Relaxed structures from a DFT study of these cases:
- H2 adsorbed on amorphous Si3N4 with 4.3 NH2 and 4.3 NH per nm², carrying the product of Mo(C6H6)2 → Mo(C6H6)* + C6H6
- the reaction Mo(C6H6)* + H2 → MoH(C6H6·H)* on amorphous Si3N4 with 4.3 NH2 and 4.3 NH per nm², carrying the product of Mo(C6H6)2 → Mo(C6H6)* + C6H6
- the reaction Mo(C6H6)* + H2 → MoH(C6H6)* + H* (with that H on an atom that held the fragment, with further changes of bonds) on amorphous Si3N4 with 4.3 NH2 and 4.3 NH per nm², carrying the product of Mo(C6H6)2 → Mo(C6H6)* + C6H6
- the reaction Mo(C6H6)* + H2 → Mo(H2)* + C6H6 (with the co-reactant's H-H bond parted) on amorphous Si3N4 with 4.3 NH2 and 4.3 NH per nm², carrying the product of Mo(C6H6)2 → Mo(C6H6)* + C6H6

They can include metastable forms and reference structures, such as a clean host or a free molecule. Learned potentials proposed many of the starting structures, and made any amorphous part.

A slab (C6H36MoN46Si31), relaxed in r2SCAN+rVV10 with the first 39 atoms held:
120
Lattice="10.7284 0 0 0.5929 10.8538 0 0 0 27.5" pbc="T T F"
H 2.188 4.547 6
H 5.754 2.33 6.18
H 10.494 4.26 6.169
H 3.997 7.335 6.398
H 6.981 8.052 6.418
H 3.483 2.948 6.589
H 6.258 10.457 6.727
H 5.228 4.858 6.786
Si 1.007 4.578 6.898
H 1.956 8.568 7.009
H 10.335 1.802 7.178
N 3.734 6.919 7.282
Si 5.192 1.868 7.478
N 3.711 2.662 7.536
N 8.811 6.255 7.483
H 2.967 10.382 7.474
N 5.474 0.144 7.553
H 8.732 0.884 7.606
H 11.187 8.916 7.608
N 0.959 6.191 7.706
Si 7.428 7.49 7.714
N 8.138 0.096 7.828
Si 4.791 5.75 7.882
Si 2.231 7.385 7.867
N 10.335 8.554 8.019
N 1.193 3.546 8.276
Si 10.277 6.88 8.401
N 3.258 10.443 8.433
Si 10.619 2.415 8.501
N 6.178 6.616 8.522
Si 6.696 0.455 8.708
N 6.376 2.136 8.84
Si 2.89 3.427 8.774
Si 9.291 9.658 8.783
Si 8.696 4.95 8.914
N 7.897 8.588 8.904
N 9.094 3.269 8.985
N 3.942 4.813 9.137
N 2.371 7.853 9.543
Si 2.252 0.796 9.618
N 0.536 1.14 9.574
Si 3.475 9.266 9.638
Si 7.49 3.033 9.842
N 9.793 5.958 9.772
N 7.278 4.751 9.903
N 3.061 2.27 10.012
N 4.967 8.632 10.01
Si 6.622 8.928 10.02
Si 6.408 6.205 10.22
N 7.113 10.534 10.335
N 9.684 10.5 10.314
Si 3.924 5.08 10.819
N 3.385 10.559 10.814
Si 10.558 0.246 10.934
Si 1.993 7.067 11.089
N 6.951 7.633 11.146
N 5.001 6.27 11.232
N 2.303 5.336 11.253
Si 10.042 5.756 11.423
N 7.764 2.458 11.463
Si 8.443 10.313 11.484
Si 3.634 2.453 11.64
N 4.646 3.778 11.607
N 0.396 7.061 11.662
Si 4.756 7.933 11.655
N 0.995 9.697 11.742
N 10.517 4.122 11.808
N 4.695 1.246 12.244
N 3.042 7.941 12.197
N 10.466 1.379 12.278
Si 9.411 2.787 12.267
N 8.965 8.841 12.301
Si 4.287 10.704 12.292
Si 1.438 4.299 12.366
Si 10.63 8.537 12.366
Si 6.41 1.744 12.534
H 5.039 4.062 12.496
N 8.78 6.059 12.526
N 2.22 2.759 12.632
Si 7.912 7.505 12.557
N 5.194 9.29 12.679
N 7.29 0.308 12.859
H 6.154 9.56 12.861
H 8.513 5.291 13.135
Si 2.154 9.295 13.068
Si 1.239 1.442 13.25
N 2.288 0.022 13.354
H 8.042 10.769 13.773
N 6.202 2.754 13.899
N 8.975 3.268 13.876
N 1.389 5.208 13.901
N 0.748 8.48 13.9
N 7.041 7.471 14.008
H 6.763 3.567 14.093
H 0.45 5.568 14.067
H 6.186 7.967 14.186
H 8.403 2.621 14.407
H 5.313 2.755 14.374
H 9.806 3.463 14.426
Mo 2.526 7.207 14.607
H 1.582 4.587 14.684
H 11.134 8.999 14.701
N 0.737 1.891 14.844
H 7.504 7.194 14.858
H 10.624 1.446 15.184
H 5.012 8.784 15.205
H 5.379 6.243 15.293
H 1.459 1.786 15.546
C 4.271 8.113 15.62
C 4.471 6.7 15.661
H 10.167 6.76 15.689
H 9.559 6.412 15.951
H 3.527 4.813 16.117
H 2.971 9.789 16.113
C 3.432 5.896 16.172
C 3.093 8.712 16.16
C 2.215 6.474 16.659
C 2.055 7.886 16.653
H 1.408 5.843 17.016
H 1.127 8.321 17.011

A slab (C6H36MoN46Si31), relaxed in r2SCAN+rVV10 with the first 39 atoms held:
120
Lattice="10.7284 0 0 0.5929 10.8538 0 0 0 27.5" pbc="T T F"
H 2.188 4.547 6
H 5.754 2.33 6.18
H 10.494 4.26 6.169
H 3.997 7.335 6.398
H 6.981 8.052 6.418
H 3.483 2.948 6.589
H 6.258 10.457 6.727
H 5.228 4.858 6.786
Si 1.007 4.578 6.898
H 1.956 8.568 7.009
H 10.335 1.802 7.178
N 3.734 6.919 7.282
Si 5.192 1.868 7.478
N 3.711 2.662 7.536
N 8.811 6.255 7.483
H 2.967 10.382 7.474
N 5.474 0.144 7.553
H 8.732 0.884 7.606
H 11.187 8.916 7.608
N 0.959 6.191 7.706
Si 7.428 7.49 7.714
N 8.138 0.096 7.828
Si 4.791 5.75 7.882
Si 2.231 7.385 7.867
N 10.335 8.554 8.019
N 1.193 3.546 8.276
Si 10.277 6.88 8.401
N 3.258 10.443 8.433
Si 10.619 2.415 8.501
N 6.178 6.616 8.522
Si 6.696 0.455 8.708
N 6.376 2.136 8.84
Si 2.89 3.427 8.774
Si 9.291 9.658 8.783
Si 8.696 4.95 8.914
N 7.897 8.588 8.904
N 9.094 3.269 8.985
N 3.942 4.813 9.137
N 2.371 7.853 9.543
Si 2.252 0.796 9.618
N 0.536 1.14 9.574
Si 3.475 9.266 9.638
Si 7.49 3.033 9.842
N 9.793 5.958 9.772
N 7.278 4.751 9.902
N 3.062 2.269 10.012
N 4.967 8.632 10.01
Si 6.621 8.928 10.02
Si 6.408 6.205 10.22
N 7.113 10.534 10.335
N 9.684 10.5 10.314
Si 3.924 5.08 10.819
N 3.385 10.559 10.815
Si 10.558 0.245 10.934
Si 1.993 7.066 11.089
N 6.951 7.633 11.147
N 5.001 6.27 11.232
N 2.302 5.335 11.252
Si 10.042 5.756 11.424
N 7.764 2.457 11.463
Si 8.442 10.313 11.484
Si 3.634 2.453 11.64
N 4.646 3.778 11.607
N 0.396 7.061 11.662
Si 4.756 7.932 11.655
N 0.995 9.697 11.741
N 10.516 4.121 11.808
N 4.695 1.245 12.244
N 3.042 7.941 12.198
N 10.465 1.379 12.278
Si 9.411 2.787 12.267
N 8.965 8.841 12.3
Si 4.287 10.703 12.292
Si 1.438 4.298 12.365
Si 10.63 8.537 12.365
Si 6.41 1.744 12.535
H 5.039 4.061 12.497
N 8.78 6.059 12.526
N 2.219 2.758 12.631
Si 7.912 7.506 12.557
N 5.193 9.29 12.679
N 7.291 0.309 12.859
H 6.154 9.559 12.862
H 8.511 5.291 13.134
Si 2.154 9.295 13.068
Si 1.239 1.442 13.25
N 2.288 0.022 13.355
H 8.039 10.767 13.773
N 6.201 2.754 13.899
N 8.975 3.267 13.876
N 1.389 5.206 13.9
N 0.748 8.482 13.9
N 7.041 7.473 14.008
H 6.765 3.565 14.095
H 0.449 5.564 14.067
H 6.184 7.965 14.185
H 8.405 2.619 14.407
H 5.313 2.756 14.374
H 9.806 3.464 14.426
Mo 2.522 7.206 14.608
H 1.585 4.586 14.682
H 11.133 9.001 14.701
N 0.736 1.889 14.844
H 7.503 7.197 14.859
H 10.621 1.447 15.182
H 5.001 8.784 15.199
H 5.378 6.243 15.295
H 1.457 1.782 15.547
C 4.266 8.111 15.621
C 4.468 6.698 15.66
H 10.161 6.733 15.688
H 9.557 6.361 15.923
H 3.529 4.81 16.116
H 2.965 9.784 16.124
C 3.432 5.892 16.169
C 3.088 8.706 16.166
C 2.212 6.466 16.655
C 2.052 7.878 16.657
H 1.407 5.832 17.009
H 1.124 8.31 17.02

A slab (H30MoN46Si31), relaxed in r2SCAN+rVV10 with the first 39 atoms held:
108
Lattice="10.7284 0 0 0.5929 10.8538 0 0 0 27.5" pbc="T T F"
H 2.188 4.547 6
H 5.754 2.33 6.18
H 10.494 4.26 6.169
H 3.997 7.335 6.398
H 6.981 8.052 6.418
H 3.483 2.948 6.589
H 6.258 10.457 6.727
H 5.228 4.858 6.786
Si 1.007 4.578 6.898
H 1.956 8.568 7.009
H 10.335 1.802 7.178
N 3.734 6.919 7.282
Si 5.192 1.868 7.478
N 3.711 2.662 7.536
N 8.811 6.255 7.483
H 2.967 10.382 7.474
N 5.474 0.144 7.553
H 8.732 0.884 7.606
H 11.187 8.916 7.608
N 0.959 6.191 7.706
Si 7.428 7.49 7.714
N 8.138 0.096 7.828
Si 4.791 5.75 7.882
Si 2.231 7.385 7.867
N 10.335 8.554 8.019
N 1.193 3.546 8.276
Si 10.277 6.88 8.401
N 3.258 10.443 8.433
Si 10.619 2.415 8.501
N 6.178 6.616 8.522
Si 6.696 0.455 8.708
N 6.376 2.136 8.84
Si 2.89 3.427 8.774
Si 9.291 9.658 8.783
Si 8.696 4.95 8.914
N 7.897 8.588 8.904
N 9.094 3.269 8.985
N 3.942 4.813 9.137
N 2.371 7.853 9.543
Si 2.241 0.793 9.612
N 0.525 1.136 9.572
Si 3.462 9.271 9.647
Si 7.49 3.033 9.841
N 9.809 5.984 9.809
N 7.273 4.747 9.883
N 3.072 2.255 9.987
N 4.951 8.63 10.009
Si 6.607 8.923 10.006
Si 6.408 6.2 10.22
N 7.09 10.528 10.333
N 9.648 10.512 10.308
Si 3.919 5.081 10.812
N 3.374 10.564 10.816
Si 10.531 0.229 10.924
Si 1.982 7.099 11.092
N 6.931 7.635 11.13
N 2.292 5.341 11.228
N 5.006 6.254 11.24
N 7.762 2.468 11.466
Si 10.03 5.764 11.481
Si 8.419 10.287 11.48
Si 3.65 2.421 11.605
N 4.626 3.77 11.597
Si 4.741 7.921 11.649
N 0.955 9.641 11.655
N 10.517 4.133 11.894
N 0.421 7.036 11.864
N 4.713 1.225 12.22
N 3.042 7.952 12.179
N 10.458 1.367 12.268
Si 9.401 2.767 12.291
Si 1.464 4.254 12.314
N 8.906 8.815 12.307
Si 4.293 10.684 12.286
Si 6.416 1.731 12.523
H 5.097 4.019 12.457
N 8.664 5.995 12.467
N 2.218 2.705 12.556
Si 7.862 7.477 12.553
Si 10.573 8.652 12.612
N 5.188 9.265 12.707
H 6.156 9.552 12.82
N 7.286 0.296 12.852
Si 2.012 9.436 13.055
Si 1.238 1.431 13.23
H 8.521 5.288 13.18
N 2.32 0.038 13.352
H 8.14 10.812 13.765
N 6.184 2.751 13.878
N 8.953 3.21 13.909
N 1.69 5.096 13.887
Mo 1.306 7.326 13.93
H 10.344 7.279 14.021
N 6.952 7.378 14.005
H 6.773 3.532 14.115
N 11.221 9.55 14.07
H 2.648 4.893 14.173
H 6.264 8.067 14.267
H 8.39 2.532 14.408
H 5.309 2.719 14.374
H 9.794 3.353 14.46
H 1.114 4.684 14.619
N 0.77 1.965 14.816
H 7.447 7.026 14.812
H 10.96 9.581 15.046
H 10.766 1.39 15.217
H 0.514 7.089 15.432
H 1.551 1.952 15.462

A slab (C6H34MoN46Si31), relaxed in r2SCAN+rVV10 with the first 39 atoms held:
118
Lattice="10.7284 0 0 0.5929 10.8538 0 0 0 27.5" pbc="T T F"
H 2.188 4.547 6
H 5.754 2.33 6.18
H 10.494 4.26 6.169
H 3.997 7.335 6.398
H 6.981 8.052 6.418
H 3.483 2.948 6.589
H 6.258 10.457 6.727
H 5.228 4.858 6.786
Si 1.007 4.578 6.898
H 1.956 8.568 7.009
H 10.335 1.802 7.178
N 3.734 6.919 7.282
Si 5.192 1.868 7.478
N 3.711 2.662 7.536
N 8.811 6.255 7.483
H 2.967 10.382 7.474
N 5.474 0.144 7.553
H 8.732 0.884 7.606
H 11.187 8.916 7.608
N 0.959 6.191 7.706
Si 7.428 7.49 7.714
N 8.138 0.096 7.828
Si 4.791 5.75 7.882
Si 2.231 7.385 7.867
N 10.335 8.554 8.019
N 1.193 3.546 8.276
Si 10.277 6.88 8.401
N 3.258 10.443 8.433
Si 10.619 2.415 8.501
N 6.178 6.616 8.522
Si 6.696 0.455 8.708
N 6.376 2.136 8.84
Si 2.89 3.427 8.774
Si 9.291 9.658 8.783
Si 8.696 4.95 8.914
N 7.897 8.588 8.904
N 9.094 3.269 8.985
N 3.942 4.813 9.137
N 2.371 7.853 9.543
Si 2.242 0.792 9.618
N 0.529 1.131 9.589
Si 3.473 9.266 9.631
Si 7.496 3.03 9.837
N 9.809 5.974 9.807
N 7.27 4.74 9.877
N 3.074 2.253 9.989
N 4.964 8.638 10.004
Si 6.626 8.92 10.026
Si 6.409 6.187 10.211
N 7.104 10.534 10.324
N 9.68 10.503 10.322
Si 3.903 5.096 10.809
N 3.378 10.547 10.815
Si 10.535 0.249 10.975
Si 1.934 7.081 11.085
N 6.957 7.595 11.101
N 2.266 5.347 11.203
N 5.003 6.26 11.238
N 7.786 2.481 11.463
Si 10.018 5.783 11.486
Si 8.419 10.334 11.482
Si 3.656 2.446 11.607
N 4.614 3.799 11.594
Si 4.731 7.92 11.614
N 10.519 4.169 11.935
N 0.389 7.069 11.862
N 0.915 9.712 11.896
N 3.03 7.924 12.133
N 4.746 1.264 12.205
N 10.486 1.407 12.281
Si 9.418 2.791 12.312
Si 1.474 4.282 12.34
N 8.877 8.85 12.262
Si 4.354 10.717 12.258
Si 6.448 1.772 12.53
H 5.101 4.015 12.458
N 8.646 6.014 12.476
Si 7.867 7.517 12.532
N 2.231 2.731 12.566
Si 10.541 8.589 12.609
N 5.221 9.279 12.601
N 7.399 0.398 12.878
Si 2.222 9.328 12.994
Si 1.278 1.439 13.23
N 2.367 0.049 13.323
H 8.595 5.38 13.266
H 5.617 9.101 13.516
H 7.864 10.668 13.692
N 6.16 2.87 13.816
N 8.968 3.177 13.948
N 1.778 5.136 13.883
N 7.032 7.611 14.049
H 6.903 3.429 14.208
H 2.709 4.861 14.2
Mo 1.734 7.399 14.275
N 10.7 8.548 14.292
H 8.524 2.392 14.417
H 5.39 2.7 14.442
H 6.667 6.749 14.433
H 9.819 3.356 14.475
H 1.179 4.827 14.647
N 0.793 1.918 14.823
H 7.519 8.111 14.78
H 9.983 8.159 14.899
H 4.553 7.226 15.085
H 10.795 1.333 15.22
H 1.563 1.942 15.483
C 3.57 7.126 15.537
C 2.916 8.367 15.916
H 3.386 9.341 15.861
C 3.307 5.968 16.421
C 1.077 6.844 16.388
C 1.613 8.191 16.379
H 0.981 9.049 16.576
H 10.765 6.738 16.689
H 4.115 5.32 16.751
C 2.039 5.816 16.842
H 1.739 5.044 17.543

A slab (C6H36MoN46Si31), relaxed in r2SCAN+rVV10 with the first 39 atoms held:
120
Lattice="10.7284 0 0 0.5929 10.8538 0 0 0 27.5" pbc="T T F"
H 2.188 4.547 6
H 5.754 2.33 6.18
H 10.494 4.26 6.169
H 3.997 7.335 6.398
H 6.981 8.052 6.418
H 3.483 2.948 6.589
H 6.258 10.457 6.727
H 5.228 4.858 6.786
Si 1.007 4.578 6.898
H 1.956 8.568 7.009
H 10.335 1.802 7.178
N 3.734 6.919 7.282
Si 5.192 1.868 7.478
N 3.711 2.662 7.536
N 8.811 6.255 7.483
H 2.967 10.382 7.474
N 5.474 0.144 7.553
H 8.732 0.884 7.606
H 11.187 8.916 7.608
N 0.959 6.191 7.706
Si 7.428 7.49 7.714
N 8.138 0.096 7.828
Si 4.791 5.75 7.882
Si 2.231 7.385 7.867
N 10.335 8.554 8.019
N 1.193 3.546 8.276
Si 10.277 6.88 8.401
N 3.258 10.443 8.433
Si 10.619 2.415 8.501
N 6.178 6.616 8.522
Si 6.696 0.455 8.708
N 6.376 2.136 8.84
Si 2.89 3.427 8.774
Si 9.291 9.658 8.783
Si 8.696 4.95 8.914
N 7.897 8.588 8.904
N 9.094 3.269 8.985
N 3.942 4.813 9.137
N 2.371 7.853 9.543
Si 2.269 0.793 9.616
N 0.55 1.146 9.557
Si 3.497 9.259 9.627
Si 7.494 3.029 9.841
N 9.789 5.976 9.794
N 7.277 4.741 9.896
N 3.092 2.256 9.987
N 4.987 8.615 10
Si 6.647 8.911 10.05
Si 6.422 6.197 10.218
N 7.099 10.53 10.343
N 9.642 10.547 10.305
Si 3.923 5.085 10.83
N 3.442 10.557 10.808
Si 10.524 0.287 10.885
Si 1.97 7.061 11.089
N 7.047 7.574 11.107
N 5.008 6.279 11.246
N 2.302 5.334 11.317
N 7.782 2.468 11.464
Si 10.02 5.772 11.455
Si 8.424 10.371 11.504
Si 3.659 2.432 11.615
N 4.635 3.781 11.601
Si 4.703 7.937 11.619
N 0.974 9.696 11.582
N 0.397 7.073 11.75
N 10.502 4.132 11.813
N 3.026 7.989 12.124
N 4.751 1.266 12.246
N 10.475 1.364 12.26
Si 9.434 2.772 12.291
N 8.963 8.899 12.346
Si 4.396 10.7 12.267
Si 1.424 4.207 12.355
Si 10.624 8.594 12.378
N 2.209 2.662 12.546
H 5.085 4.01 12.483
Si 6.456 1.789 12.559
N 8.738 6.044 12.57
Si 7.927 7.538 12.557
N 5.267 9.266 12.586
Si 2.166 9.371 12.802
N 7.388 0.403 12.906
Si 1.265 1.36 13.249
N 2.957 10.814 13.316
H 5.822 9.118 13.428
H 9.217 5.983 13.492
H 7.841 10.67 13.717
N 6.17 2.867 13.856
N 0.867 8.754 13.869
N 9.169 3.087 13.971
N 1.342 4.749 14.047
N 7.094 7.752 14.061
H 6.847 3.505 14.232
H 8.862 4.02 14.21
H 6.418 7.048 14.34
H 5.362 2.746 14.444
H 0.458 4.423 14.434
H 8.649 2.396 14.496
H 0.56 9.472 14.522
H 2.074 4.267 14.565
H 10.387 6.55 14.737
H 4.291 5.794 14.815
Mo 1.475 6.841 14.796
H 7.737 7.882 14.835
N 0.781 1.493 14.873
H 4.18 8.316 14.934
H 10.797 2.153 15.144
C 3.508 6.265 15.422
C 3.48 7.692 15.485
H 1.456 1.303 15.597
C 2.485 8.303 16.28
H 2.393 9.388 16.256
H 2.916 4.446 16.455
C 2.984 5.523 16.656
C 1.583 6.103 16.802
C 1.469 7.535 16.894
H 0.81 5.512 17.29
H 0.652 8.023 17.415
H 3.628 5.626 17.549

A slab (C6H34MoN46Si31), relaxed in r2SCAN+rVV10 with the first 39 atoms held:
118
Lattice="10.7284 0 0 0.5929 10.8538 0 0 0 27.5" pbc="T T F"
H 2.188 4.547 6
H 5.754 2.33 6.18
H 10.494 4.26 6.169
H 3.997 7.335 6.398
H 6.981 8.052 6.418
H 3.483 2.948 6.589
H 6.258 10.457 6.727
H 5.228 4.858 6.786
Si 1.007 4.578 6.898
H 1.956 8.568 7.009
H 10.335 1.802 7.178
N 3.734 6.919 7.282
Si 5.192 1.868 7.478
N 3.711 2.662 7.536
N 8.811 6.255 7.483
H 2.967 10.382 7.474
N 5.474 0.144 7.553
H 8.732 0.884 7.606
H 11.187 8.916 7.608
N 0.959 6.191 7.706
Si 7.428 7.49 7.714
N 8.138 0.096 7.828
Si 4.791 5.75 7.882
Si 2.231 7.385 7.867
N 10.335 8.554 8.019
N 1.193 3.546 8.276
Si 10.277 6.88 8.401
N 3.258 10.443 8.433
Si 10.619 2.415 8.501
N 6.178 6.616 8.522
Si 6.696 0.455 8.708
N 6.376 2.136 8.84
Si 2.89 3.427 8.774
Si 9.291 9.658 8.783
Si 8.696 4.95 8.914
N 7.897 8.588 8.904
N 9.094 3.269 8.985
N 3.942 4.813 9.137
N 2.371 7.853 9.543
Si 2.252 0.796 9.618
N 0.535 1.139 9.574
Si 3.476 9.266 9.638
Si 7.49 3.033 9.842
N 9.793 5.957 9.772
N 7.278 4.751 9.904
N 3.061 2.27 10.013
N 4.967 8.632 10.01
Si 6.622 8.927 10.021
Si 6.408 6.206 10.219
N 7.113 10.534 10.335
N 9.684 10.497 10.316
Si 3.924 5.081 10.819
N 3.385 10.558 10.815
Si 10.558 0.245 10.935
Si 1.992 7.068 11.088
N 6.956 7.631 11.144
N 5.001 6.271 11.232
N 2.302 5.337 11.251
Si 10.043 5.757 11.424
N 7.764 2.457 11.463
Si 8.442 10.313 11.486
Si 3.633 2.454 11.64
N 4.646 3.78 11.607
N 0.395 7.063 11.66
Si 4.751 7.933 11.656
N 0.994 9.698 11.745
N 10.517 4.122 11.809
N 4.695 1.246 12.244
N 3.041 7.941 12.197
N 10.466 1.381 12.277
Si 9.411 2.787 12.266
N 8.962 8.84 12.306
Si 4.287 10.704 12.292
Si 1.439 4.301 12.365
Si 10.628 8.537 12.368
Si 6.41 1.745 12.535
H 5.04 4.062 12.496
N 8.786 6.061 12.533
N 2.22 2.761 12.632
Si 7.911 7.503 12.557
N 5.192 9.289 12.678
N 7.295 0.312 12.86
H 6.15 9.552 12.878
H 8.505 5.285 13.126
Si 2.153 9.297 13.073
Si 1.239 1.444 13.249
N 2.287 0.026 13.353
H 8.031 10.762 13.772
N 6.2 2.754 13.899
N 8.974 3.266 13.876
N 1.396 5.214 13.899
N 0.746 8.477 13.901
N 7.033 7.465 14.003
H 6.767 3.562 14.099
H 0.465 5.594 14.063
H 6.151 7.917 14.17
H 8.407 2.613 14.405
H 5.31 2.759 14.371
H 9.806 3.46 14.424
Mo 2.535 7.217 14.602
H 1.58 4.594 14.684
H 11.128 8.98 14.709
N 0.735 1.893 14.843
H 7.466 7.144 14.853
H 10.621 1.447 15.181
H 5.04 8.762 15.222
H 5.37 6.213 15.352
H 1.457 1.785 15.546
C 4.281 8.105 15.628
C 4.46 6.689 15.69
H 3.479 4.824 16.148
H 3.004 9.805 16.097
C 3.4 5.908 16.192
C 3.109 8.726 16.153
C 2.18 6.507 16.65
C 2.05 7.922 16.633
H 1.36 5.892 17.003
H 1.124 8.376 16.973

A slab (H30MoN46Si31), relaxed in r2SCAN+rVV10 with the first 39 atoms held:
108
Lattice="10.7284 0 0 0.5929 10.8538 0 0 0 27.5" pbc="T T F"
H 2.188 4.547 6
H 5.754 2.33 6.18
H 10.494 4.26 6.169
H 3.997 7.335 6.398
H 6.981 8.052 6.418
H 3.483 2.948 6.589
H 6.258 10.457 6.727
H 5.228 4.858 6.786
Si 1.007 4.578 6.898
H 1.956 8.568 7.009
H 10.335 1.802 7.178
N 3.734 6.919 7.282
Si 5.192 1.868 7.478
N 3.711 2.662 7.536
N 8.811 6.255 7.483
H 2.967 10.382 7.474
N 5.474 0.144 7.553
H 8.732 0.884 7.606
H 11.187 8.916 7.608
N 0.959 6.191 7.706
Si 7.428 7.49 7.714
N 8.138 0.096 7.828
Si 4.791 5.75 7.882
Si 2.231 7.385 7.867
N 10.335 8.554 8.019
N 1.193 3.546 8.276
Si 10.277 6.88 8.401
N 3.258 10.443 8.433
Si 10.619 2.415 8.501
N 6.178 6.616 8.522
Si 6.696 0.455 8.708
N 6.376 2.136 8.84
Si 2.89 3.427 8.774
Si 9.291 9.658 8.783
Si 8.696 4.95 8.914
N 7.897 8.588 8.904
N 9.094 3.269 8.985
N 3.942 4.813 9.137
N 2.371 7.853 9.543
Si 2.255 0.791 9.622
N 0.534 1.127 9.551
Si 3.497 9.259 9.618
Si 7.494 3.028 9.843
N 9.806 5.955 9.789
N 7.276 4.74 9.888
N 3.071 2.255 9.997
N 4.979 8.617 10.006
Si 6.64 8.92 10.04
Si 6.438 6.2 10.219
N 7.097 10.533 10.345
N 9.637 10.51 10.32
Si 3.932 5.088 10.843
N 3.413 10.535 10.815
Si 10.513 0.278 10.891
Si 1.961 7.056 11.044
N 7.033 7.606 11.111
N 5.036 6.27 11.248
N 2.329 5.365 11.368
N 7.772 2.45 11.46
Si 10.032 5.726 11.461
Si 8.416 10.343 11.52
Si 3.622 2.452 11.636
N 4.638 3.773 11.6
Si 4.73 7.922 11.622
N 0.957 9.686 11.605
N 11.103 7.058 11.718
N 10.484 4.1 11.846
N 3.025 7.957 12.139
N 4.729 1.269 12.236
N 10.471 1.35 12.258
Si 9.41 2.748 12.284
Si 4.39 10.705 12.263
Si 10.635 8.567 12.402
N 8.969 8.868 12.403
H 5.063 4.015 12.491
Si 1.361 4.247 12.549
N 8.702 6.022 12.495
Si 6.431 1.779 12.552
N 2.195 2.682 12.587
Si 7.912 7.512 12.565
N 5.25 9.265 12.596
Si 2.183 9.391 12.776
N 7.361 0.386 12.9
Si 1.257 1.367 13.253
H 8.591 5.36 13.253
N 2.956 10.823 13.313
H 5.746 9.115 13.47
Mo 1.886 6.474 13.691
H 7.857 10.686 13.74
N 1.018 8.563 13.804
N 6.188 2.853 13.851
N 9.02 3.157 13.929
N 7.02 7.64 14.041
H 6.93 3.428 14.218
H 6.286 6.964 14.226
N 1.292 4.419 14.31
H 5.362 2.804 14.423
H 9.802 3.621 14.379
H 8.695 2.397 14.514
H 3.233 6.133 14.694
H 0.691 5.161 14.762
H 0.803 8.827 14.751
N 0.766 1.386 14.89
H 7.591 7.732 14.872
H 1.887 3.971 14.998
H 0.179 2.103 15.278
H 1.442 6.694 15.319
H 1.459 1.077 15.554

A slab (H30MoN46Si31), relaxed in r2SCAN+rVV10 with the first 39 atoms held:
108
Lattice="10.7284 0 0 0.5929 10.8538 0 0 0 27.5" pbc="T T F"
H 2.188 4.547 6
H 5.754 2.33 6.18
H 10.494 4.26 6.169
H 3.997 7.335 6.398
H 6.981 8.052 6.418
H 3.483 2.948 6.589
H 6.258 10.457 6.727
H 5.228 4.858 6.786
Si 1.007 4.578 6.898
H 1.956 8.568 7.009
H 10.335 1.802 7.178
N 3.734 6.919 7.282
Si 5.192 1.868 7.478
N 3.711 2.662 7.536
N 8.811 6.255 7.483
H 2.967 10.382 7.474
N 5.474 0.144 7.553
H 8.732 0.884 7.606
H 11.187 8.916 7.608
N 0.959 6.191 7.706
Si 7.428 7.49 7.714
N 8.138 0.096 7.828
Si 4.791 5.75 7.882
Si 2.231 7.385 7.867
N 10.335 8.554 8.019
N 1.193 3.546 8.276
Si 10.277 6.88 8.401
N 3.258 10.443 8.433
Si 10.619 2.415 8.501
N 6.178 6.616 8.522
Si 6.696 0.455 8.708
N 6.376 2.136 8.84
Si 2.89 3.427 8.774
Si 9.291 9.658 8.783
Si 8.696 4.95 8.914
N 7.897 8.588 8.904
N 9.094 3.269 8.985
N 3.942 4.813 9.137
N 2.371 7.853 9.543
N 0.529 1.121 9.543
Si 2.253 0.793 9.621
Si 3.489 9.257 9.617
Si 7.492 3.027 9.84
N 9.808 5.964 9.801
N 7.278 4.74 9.895
N 3.041 2.267 10.024
N 4.976 8.618 9.995
Si 6.636 8.916 10.036
Si 6.423 6.193 10.217
N 7.09 10.531 10.341
N 9.632 10.516 10.319
Si 3.894 5.091 10.829
N 3.405 10.534 10.811
Si 10.514 0.274 10.884
Si 1.973 7.022 11.037
N 7.024 7.597 11.109
N 2.269 5.337 11.224
N 5.018 6.265 11.244
N 7.758 2.44 11.455
Si 10.044 5.71 11.47
Si 8.407 10.354 11.513
N 4.591 3.792 11.628
Si 4.718 7.921 11.607
N 0.954 9.673 11.587
Si 3.579 2.471 11.674
N 0.405 7.032 11.792
N 10.468 4.089 11.887
N 3.025 7.94 12.133
N 4.7 1.276 12.24
N 10.471 1.341 12.253
Si 9.397 2.733 12.283
Si 4.376 10.702 12.256
Si 10.627 8.577 12.39
N 8.962 8.871 12.385
Si 6.403 1.779 12.546
H 5.03 4.044 12.507
N 8.734 6.044 12.527
Si 7.908 7.516 12.557
N 5.244 9.265 12.583
N 2.185 2.702 12.692
Si 1.342 4.277 12.664
Si 2.176 9.359 12.764
N 7.339 0.385 12.899
H 8.532 5.332 13.217
Si 1.235 1.346 13.275
N 2.94 10.801 13.308
H 5.736 9.116 13.458
H 7.801 10.669 13.723
N 0.975 8.574 13.827
N 6.152 2.845 13.853
N 8.949 3.059 13.932
Mo 1.649 6.375 13.891
N 7.015 7.65 14.037
H 6.891 3.407 14.245
H 6.288 6.966 14.215
H 8.566 2.26 14.425
H 5.307 2.802 14.397
H 9.763 3.391 14.433
N 0.975 4.319 14.487
H 0.752 9.022 14.705
H 3.047 5.96 14.792
N 0.705 1.257 14.902
H 7.595 7.719 14.864
H 10.896 4.706 14.964
H 1.601 3.92 15.176
H 10.778 1.901 15.308
H 1.235 6.543 15.529
H 1.405 0.973 15.571
